Relaxed structures: amorphous Al55La45 oxynitride with 23% N

A learned potential made each cell by melting and quenching, and DFT then relaxed it at 0 K.

A cell of the glass, with its volume free (Al24La19N13O45), relaxed in r2SCAN+rVV10:
101
Lattice="11.2387 0 0 0 11.2387 0 0 0 11.2387" pbc="T T T"
N 5.359 7.328 0.015
Al 0.796 8.792 0.038
O 0.656 5.745 0.497
O 8.942 8.612 0.768
O 4.562 10.052 0.791
O 1.073 1.64 0.882
N 3.604 4.823 0.889
Al 0.569 11.231 1.303
O 5.817 2.118 1.504
Al 8.799 0.736 1.563
La 10.672 3.257 1.577
O 8.043 6.178 1.607
O 7.233 11.103 1.568
La 6.973 4.115 1.719
O 0.304 8.481 1.719
La 6.704 8.255 1.9
La 3.431 2.743 1.997
Al 0.869 5.823 2.225
Al 9.893 9.031 2.203
O 1.944 10.555 2.229
N 10.196 10.935 2.195
O 8.607 2.377 2.26
Al 3.724 10.37 2.312
O 1.495 4.171 2.642
Al 6.286 0.885 2.737
O 10.538 5.477 2.862
Al 1.734 8.694 2.935
O 4.572 0.448 3.107
Al 8.97 6.162 3.133
O 1.806 6.91 3.147
O 3.57 8.847 3.206
O 5.178 3.913 3.354
La 3.873 5.807 3.352
N 9.051 7.99 3.505
O 5.861 7.005 3.732
O 8.226 4.573 3.838
O 10.507 2.525 3.969
N 7.171 1.499 4.22
Al 8.664 2.723 4.21
O 6.753 9.757 4.277
O 0.965 9.221 4.423
La 10.976 0.061 4.619
Al 8.251 8.878 4.855
La 0.651 4.322 5.046
O 3.013 4.307 5.085
Al 7.269 0.008 5.268
La 4.95 2.329 5.321
La 4.929 8.657 5.317
O 8.925 10.485 5.323
La 6.785 5.567 5.674
Al 1.462 8.521 5.933
O 8.857 2.717 6.135
O 10.095 5.181 6.238
O 7.818 7.833 6.2
O 1.675 6.827 6.397
O 3.173 1.427 6.591
O 2.872 9.387 6.634
N 6.118 0.159 6.71
N 0.181 1.083 6.671
N 4.991 6.846 6.753
N 5.541 3.826 6.877
O 0.166 8.953 7.054
Al 9.794 1.67 7.307
Al 1.667 1.879 7.318
Al 9.117 4.134 7.289
La 3.575 4.988 7.268
La 9.822 7.179 7.386
O 1.389 3.625 7.481
N 7.822 5.219 7.948
La 4.087 10.934 7.894
N 9.065 0.225 8.22
Al 7.234 0.615 8.166
Al 6.506 3.941 8.473
La 0.075 10.688 8.507
N 9.978 3.044 8.584
La 6.282 7.294 8.735
La 2.017 7.646 8.689
Al 0.272 4.034 8.817
O 1.84 1.1 8.958
O 11.135 5.726 8.964
N 7.053 2.272 9.191
O 4.036 8.989 9.241
O 8.479 7.857 9.285
O 6.576 10.613 9.385
O 5.585 4.961 9.636
O 3.002 5.806 9.71
O 11.201 8.285 9.827
Al 8.76 2.598 9.981
La 8.655 10.015 10.214
O 1.298 3.559 10.271
Al 1.905 1.883 10.528
Al 4.543 5.728 10.823
La 9.567 6.355 10.801
La 5.657 0.9 10.889
Al 2.099 5.003 11.025
Al 4.119 8.67 10.992
O 0.533 10.511 10.959
O 9.114 1.205 11.111
O 3.547 1.777 11.052
O 8.961 3.99 11.153
O 2.426 8.26 11.219

A cell of the glass, with its volume free (Al24La20N14O45), relaxed in r2SCAN+rVV10:
103
Lattice="11.3297 0 0 0 11.3297 0 0 0 11.3297" pbc="T T T"
N 3.845 0.047 0.127
O 9.122 5.778 0.116
O 6.683 6.945 0.325
O 10.681 8.298 0.398
La 8.45 8.906 0.405
Al 5.639 0.059 0.514
Al 7.234 2.892 0.461
O 1.088 3.958 0.539
Al 3.519 9.657 0.598
Al 2.605 1.173 0.771
O 0.859 0.895 0.888
Al 5.189 5.715 0.87
Al 2.786 3.658 0.964
N 1.918 8.923 1.036
N 9.356 11 1.015
La 11.217 5.98 1.084
Al 7.731 5.793 1.158
N 6.532 4.371 1.314
O 3.608 5.027 1.597
O 8.312 2.231 1.747
O 6.487 0.085 2.064
Al 8.258 0.534 2.183
O 4.428 9.601 2.18
La 0.134 10.182 2.164
N 2.943 2.274 2.278
O 5.207 6.703 2.501
La 0.373 2.71 2.771
O 10.352 4.655 2.855
O 7.998 6.325 2.861
La 3.014 7.794 2.949
O 7.161 8.944 3.059
Al 5.821 10.112 3.066
O 0.938 6.611 3.249
O 9.84 8.924 3.358
La 4.567 3.941 3.514
Al 6.584 7.245 3.453
La 8.131 3.857 3.577
O 0.258 0.639 3.877
N 8.532 0.176 4.005
Al 8.496 9.683 4.145
O 1.948 9.765 4.067
La 3.119 0.477 4.342
O 6.416 2.217 4.382
O 9.855 2.611 4.525
Al 1.527 5.495 4.476
O 3.238 5.846 4.527
O 1.625 3.752 4.649
La 10.159 7.084 4.654
Al 10.094 0.877 4.809
N 5.608 10.613 4.809
Al 6.926 0.63 4.925
O 6.199 4.687 5.186
N 6.24 7.422 5.264
O 3.832 2.435 5.501
Al 1.325 9.511 5.727
O 0.519 5.812 5.87
Al 6.32 9.174 5.895
O 8.117 9.389 5.855
O 8.747 5.618 5.977
Al 2.604 3.468 6.232
Al 7.009 5.951 6.177
N 11.148 8.604 6.222
La 10.536 3.892 6.364
O 2.625 8.551 6.422
La 4.161 6.758 6.453
N 10.317 0.771 6.627
O 1.746 11.13 6.584
O 7.275 0.901 6.69
La 5.869 2.944 6.793
O 1.265 2.648 7.006
Al 0.652 1.018 7.361
Al 8.828 1.395 7.465
O 8.563 3.124 7.545
O 5.57 9.2 7.53
N 3.32 4.514 7.598
N 6.238 5.688 7.904
La 0.981 7.087 7.88
La 9.955 9.688 7.876
O 3.297 7.387 8.534
La 3.059 9.947 8.455
O 10.921 4.845 8.606
O 4.59 0.673 8.731
La 6.674 10.918 8.796
Al 4.758 4.84 8.871
O 8.843 0.455 8.96
O 0.554 1.391 9.107
O 5.389 3.221 9.146
N 0.795 9.209 9.134
La 8.585 4.835 9.225
La 1.485 3.597 9.303
O 8.206 8.725 9.288
La 6.041 7.676 9.494
Al 4.644 1.876 10.038
Al 3.198 7.001 10.247
O 8.468 3.052 10.534
N 4.461 5.728 10.456
O 1.463 6.776 10.509
O 3.999 8.579 10.609
La 10.132 1.272 10.826
Al 0.872 8.519 10.846
O 3.178 2.588 10.866
O 6.416 10.109 10.931
O 6.076 1.642 11.155

A cell of the glass, with its volume free (Al24La19N13O45), relaxed in r2SCAN+rVV10:
101
Lattice="11.2375 0 0 0 11.2375 0 0 0 11.2375" pbc="T T T"
Al 8.991 2.365 0.087
Al 4.392 10.095 0.086
O 4.033 3.213 0.196
O 0.93 8.981 0.29
Al 10.441 9.408 0.258
O 7.485 1.456 0.36
N 1.587 1.607 0.475
Al 4.079 6.989 0.511
O 10.247 11.133 0.536
O 7.857 6.398 0.684
La 7.416 8.641 0.783
Al 1.12 6.151 0.864
O 4.302 0.252 1.203
N 3.84 8.649 1.229
Al 8.393 4.886 1.337
O 4.471 5.459 1.421
Al 3.403 4.002 1.636
Al 2.679 0.818 1.74
O 9.685 2.207 1.652
O 1.857 4.764 1.681
Al 2.009 8.936 1.733
O 9.722 8.969 1.847
O 7.081 4.033 2.232
O 9.806 4.863 2.278
La 6.063 1.488 2.375
La 0.314 3.15 2.39
N 1.056 7.319 2.407
O 6.933 10.608 2.354
O 3.251 2.479 2.684
N 2.163 10.531 2.683
La 9.354 0.168 2.756
Al 10.665 8.11 3.064
La 4.877 9.666 3.283
O 6.404 7.943 3.4
La 5.586 5.797 3.517
O 11.184 1.314 3.942
Al 7.513 3.505 3.948
Al 9.792 5.401 3.945
Al 1.527 6.11 3.929
O 9.502 7.108 3.882
N 8.042 1.763 4.146
O 3.254 5.498 4.263
N 0.233 4.774 4.38
O 5.774 3.597 4.475
O 10.779 9.262 4.458
O 5.223 0.465 4.724
La 1.263 10.82 4.786
N 8.373 4.761 4.953
La 3.469 3 5.161
N 1.384 7.209 5.417
La 10.106 2.726 5.524
La 7.869 7.753 5.466
O 3.814 9.466 5.48
O 5.786 6.397 5.842
Al 0.049 8.296 5.945
Al 4.236 11.055 6.039
O 2.823 0.814 6.147
La 7.23 0.795 6.182
La 3.574 7.294 6.289
O 7.911 9.874 6.321
O 1.481 3.224 6.415
La 6.691 4.401 6.839
La 0.566 5.334 6.829
O 9.929 7.629 6.893
O 5.002 2.639 6.958
N 10.316 1.035 7.122
O 0.72 9.529 7.052
O 8.251 2.792 7.365
O 5.073 11.162 7.643
La 1.293 1.445 7.914
O 5.153 8.225 8.106
La 9.665 9.995 8.078
O 2.123 6.61 8.199
Al 4.765 1.646 8.366
Al 9.314 1.854 8.448
O 10.35 4.723 8.51
O 7.022 5.884 8.746
Al 5.105 9.802 8.874
O 8.206 0.534 8.959
O 4.434 5.375 9.01
Al 5.543 6.796 9.034
O 3.3 1.508 9.236
La 1.559 8.848 9.28
Al 2.69 5.442 9.418
O 6.007 2.08 9.5
N 1.781 3.857 9.549
O 0.488 10.959 9.5
La 9.162 6.369 9.718
O 3.541 9.822 9.755
Al 11.228 4.024 9.89
N 10.35 2.294 10.017
Al 6.898 0.643 10.15
N 9.437 8.654 10.18
N 6.048 10.259 10.399
Al 2.665 2.54 10.514
La 6.001 4.261 10.696
O 5.501 7.136 10.742
Al 0.137 0.853 10.841
O 2.531 6.51 10.925
O 8.377 4.011 11.023
O 11.108 5.457 11.038

A cell of the glass, with its volume free (Al24La20N14O45), relaxed in r2SCAN+rVV10:
103
Lattice="11.418 0 0 0 11.418 0 0 0 11.418" pbc="T T T"
Al 9.518 1.488 0.168
N 2.344 4.015 0.192
O 5.676 8.165 0.201
N 10.727 2.869 0.368
O 9.063 9.938 0.458
O 3.523 10.036 0.491
O 4.385 1.595 0.609
O 7.174 4.26 0.874
O 3.009 6.84 0.936
Al 4.103 8.331 0.949
La 9.8 4.925 1.073
La 6.968 10.076 1.183
Al 3.804 0.13 1.45
O 0.352 11.174 1.484
O 8.771 0.839 1.681
Al 2.874 5.059 1.698
O 10.654 7.745 1.917
La 6.452 6.435 1.972
La 5.873 2.761 2.206
O 4.535 4.702 2.241
La 0.691 2.135 2.313
O 5.289 0.121 2.496
La 10.116 10.127 2.605
O 4.21 8.469 2.684
N 7.786 8.489 2.659
O 2.774 0.602 2.815
Al 9.243 7.36 2.986
N 8.463 5.698 3.13
La 1.824 7.74 3.126
N 1.93 5.339 3.276
Al 8.812 1.254 3.375
N 10.685 3.826 3.351
O 7.86 2.716 3.554
O 10.52 0.969 3.688
Al 4.234 0.654 3.869
Al 8.986 4.111 3.913
O 7.86 0.095 4.343
O 5.83 6.439 4.252
Al 0.666 4.369 4.392
O 0.775 9.317 4.352
N 4.644 2.354 4.522
O 1.631 2.782 4.611
O 9.914 7.642 4.596
La 3.973 5.273 4.702
La 5.254 8.723 4.873
O 4.175 10.83 5.051
La 0.827 0.241 5.185
O 3.189 7.452 5.161
Al 10.885 8.816 5.44
O 10.166 10.405 5.415
La 7.881 6.464 5.538
Al 3.089 2.559 5.604
O 8.406 4.077 5.628
Al 8.506 10.714 5.792
La 6.682 2.081 5.924
N 0.254 4.877 6.171
O 8.06 9.064 6.411
O 2.77 1.171 6.577
N 3.155 3.944 6.842
Al 3.836 11.054 6.806
O 8.234 0.636 6.951
O 11.182 1.352 6.979
O 2.024 10.389 6.991
O 5.871 6.842 7.069
N 11.178 8.267 7.129
La 9.984 3.299 7.176
Al 11.133 6.409 7.154
La 2.396 8.248 7.222
O 4.606 9.412 7.181
O 5.226 0.794 7.403
Al 1.516 4.473 7.466
N 9.313 6.359 7.54
O 6.01 3.815 7.626
Al 9.283 8.271 7.632
Al 4.31 3.559 8.173
Al 5.917 5.544 8.178
O 1.31 6.147 8.178
La 1.317 0.784 8.475
O 0.957 3.5 8.922
La 6.116 8.557 9.001
Al 4.983 0.564 9.122
O 8.856 3.947 9.073
O 4.442 5.104 9.132
Al 8.887 5.766 9.224
N 8.555 8.921 9.169
O 3.486 11.111 9.185
La 8.515 11.262 9.157
O 7.074 5.938 9.429
O 4.356 2.335 9.51
O 3.31 8.243 9.71
O 6.2 10.919 9.812
La 2.557 6.028 10.145
La 6.934 3.491 10.186
Al 2.874 9.858 10.23
O 1.136 10.056 10.28
O 10.487 0.457 10.392
N 9.966 6.238 10.61
O 8.011 1.613 10.673
Al 0.774 3.102 10.709
La 10.365 8.442 10.793
N 1.7 1.453 10.862
Al 3.231 2.419 11.026
Al 0.58 0.038 11.231

A cell of the glass, with its volume free (Al23La20N13O45), relaxed in r2SCAN+rVV10:
101
Lattice="11.3488 0 0 0 11.3488 0 0 0 11.3488" pbc="T T T"
O 4.643 8.695 0.127
La 7.633 10.992 0.19
O 0.571 1.744 0.334
La 2.96 2.153 0.283
O 9.517 5.007 0.518
N 0.812 8.436 0.532
Al 3.941 10.295 0.497
O 5.662 2.231 0.64
La 7.52 3.734 0.901
O 9.076 8.264 0.867
Al 10.789 0.63 1.213
Al 3.593 4.933 1.228
O 3.003 6.665 1.171
O 5.265 11.102 1.296
O 7.009 6.717 1.72
Al 3.924 8.089 1.685
La 10.775 6.886 1.849
N 9.497 1.712 1.908
N 2.377 3.701 1.863
La 11.346 3.51 1.968
N 3.033 9.708 2.028
Al 5.438 1.302 2.108
O 5.125 4.789 2.113
Al 1.215 9.362 2.067
Al 8.019 8.043 2.254
O 0.441 10.983 2.321
O 7.545 9.675 2.558
Al 5.832 6.153 2.932
N 3.933 1.432 3.116
O 4.766 7.555 3.084
O 6.864 0.948 3.195
Al 8.429 1.912 3.34
O 7.701 3.547 3.296
Al 3.703 10.882 3.297
O 0.444 8.46 3.418
Al 2.668 2.805 3.484
O 9.002 7.396 3.549
O 11.051 5.291 3.55
Al 6.793 10.595 3.819
Al 1.007 0.327 3.889
N 1.008 2.13 3.974
O 5.113 10.261 4.218
O 3.189 4.221 4.51
O 2.469 10.868 4.594
La 8.786 5.211 4.699
N 6.249 5.849 4.701
La 9.746 9.326 4.681
La 5.462 3.719 4.925
O 9.025 1.708 4.966
La 1.476 5.549 5.107
O 11.259 11.053 5.148
O 7.747 10.303 5.248
La 4.946 7.789 5.477
O 11.126 4.161 6.148
La 4.514 0.272 6.186
La 11.206 1.863 6.155
Al 8.059 1.858 6.429
O 3.822 2.39 6.43
O 7.632 3.566 6.352
N 2.746 7.542 6.489
La 1.327 9.669 6.568
O 8.84 6.324 6.721
O 6.565 1.096 6.976
O 10.01 8.884 7.039
O 5.621 9.339 7.142
O 0.241 6.414 7.471
O 9.207 1.21 7.602
Al 9.979 7.227 7.698
La 7.656 10.307 7.73
Al 0.174 4.617 7.812
O 3.122 10.683 7.759
Al 3.416 3.274 7.889
Al 1.8 7.149 8.03
O 5.011 4.067 8.237
N 1.963 4.371 8.155
La 8.032 4.783 8.235
O 0.77 0.632 8.409
O 1.121 8.7 8.627
Al 2.418 0.376 8.998
N 10.241 4.06 8.993
La 4.345 8.883 9.039
O 3.337 1.904 9.106
O 5.566 6.837 9.186
La 5.911 1.907 9.426
N 9.545 6.841 9.475
O 2.635 6.836 9.599
O 5.98 11.028 9.587
La 10.285 1.744 9.688
Al 5.095 5.168 9.656
O 8.148 9.424 9.849
Al 2.215 5.001 9.876
La 10.648 9.097 10.168
O 6.746 4.757 10.279
Al 10.413 5.366 10.333
O 7.994 1.823 10.4
O 2.999 11.013 10.553
La 7.497 7.26 10.656
N 3.754 4.48 10.758
N 0.789 5.522 10.983
Al 1.791 7.071 11.225
O 10.056 11.106 11.219

A cell of the glass, with its volume free (Al24La19N13O45), relaxed in r2SCAN+rVV10:
101
Lattice="11.2633 0 0 0 11.2633 0 0 0 11.2633" pbc="T T T"
Al 4.179 6.684 0.116
N 3.007 8.066 0.164
Al 1.267 8.498 0.245
La 10.906 2.819 0.302
N 8.235 7.174 0.307
La 6.513 4.147 0.354
O 11.16 7.396 0.503
O 9.46 9.963 0.662
Al 10.942 10.856 0.709
La 7.388 11.112 0.742
O 0.781 4.695 0.87
Al 9.62 8.262 0.94
O 7.226 2.266 1.189
N 1.139 9.976 1.261
La 3.749 10.172 1.315
Al 2.468 4.441 1.449
O 5.484 6.387 1.355
O 3.933 3.276 1.488
Al 7.057 7.128 1.779
La 10.106 5.651 1.982
O 10.917 0.594 2.25
O 5.4 0.551 2.255
O 6.829 8.841 2.293
O 9.818 3.119 2.492
O 9.772 7.989 2.65
Al 6.683 1.717 2.764
O 8.073 0.579 2.976
Al 9.593 1.456 3.044
O 7.779 6.034 3.022
Al 0.962 10.677 2.953
O 2.528 0.166 3.151
O 2.147 4.237 3.166
O 4.119 9.018 3.32
La 3.76 2.158 3.499
Al 5.821 9.168 3.685
O 10.907 5.645 4.112
N 6.436 2.682 4.225
La 4.852 5.862 4.498
Al 1.178 4.801 4.566
La 8.844 7.723 4.597
O 0.619 10.137 4.625
O 9.667 1.583 4.77
La 9.212 3.952 4.847
O 6.251 7.921 4.901
O 5.804 10.394 4.989
O 2.495 5.858 5.241
O 4.171 3.656 5.336
La 3.318 10.156 5.312
La 7.58 0.673 5.599
O 8.619 9.818 5.551
O 2.914 1.197 5.703
N 0.386 3.529 5.716
La 0.349 1.18 5.912
Al 6.063 3.386 5.911
Al 0.538 9.324 6.282
N 6.044 5.237 6.363
O 1.989 8.341 6.351
Al 6.22 9.12 6.367
O 9.015 5.744 6.52
Al 3.565 2.559 6.602
O 7.809 2.974 6.596
Al 2.08 6.654 6.713
N 10.416 8.348 6.969
O 5.277 2.184 7.078
O 4.636 9.077 7.104
O 0.638 5.768 7.304
Al 7.406 6.021 7.308
O 7.443 7.891 7.258
Al 8.698 9.372 7.285
O 1.168 10.662 7.272
Al 0.904 3.935 7.437
Al 10.312 6.547 7.401
O 7.031 10.385 7.484
O 10.099 1.169 7.86
N 2.498 3.159 7.939
O 2.902 6.486 8.245
La 8.826 3.207 8.623
La 4.716 4.941 8.592
La 5.609 0.814 9.023
O 11.186 3.708 8.97
Al 10.572 8.529 8.962
La 3.28 8.809 8.95
N 9.198 9.715 9.044
La 1.63 1.095 9.095
N 7.392 5.412 9.069
Al 9.504 0.216 9.237
N 10.094 6.741 9.197
O 3.485 11.183 9.457
La 6.94 8.337 9.677
O 0.896 8.746 9.721
O 8.094 1.162 9.81
O 5.047 7.077 9.846
La 1.108 5.833 9.965
N 5.188 2.956 10.07
Al 8.782 5.972 10.192
O 10.808 0.593 10.523
O 5.81 10.12 10.695
Al 3.624 3.166 10.969
O 9.183 4.431 11.047
O 2.02 2.371 11.058
N 3.275 5.076 11.078
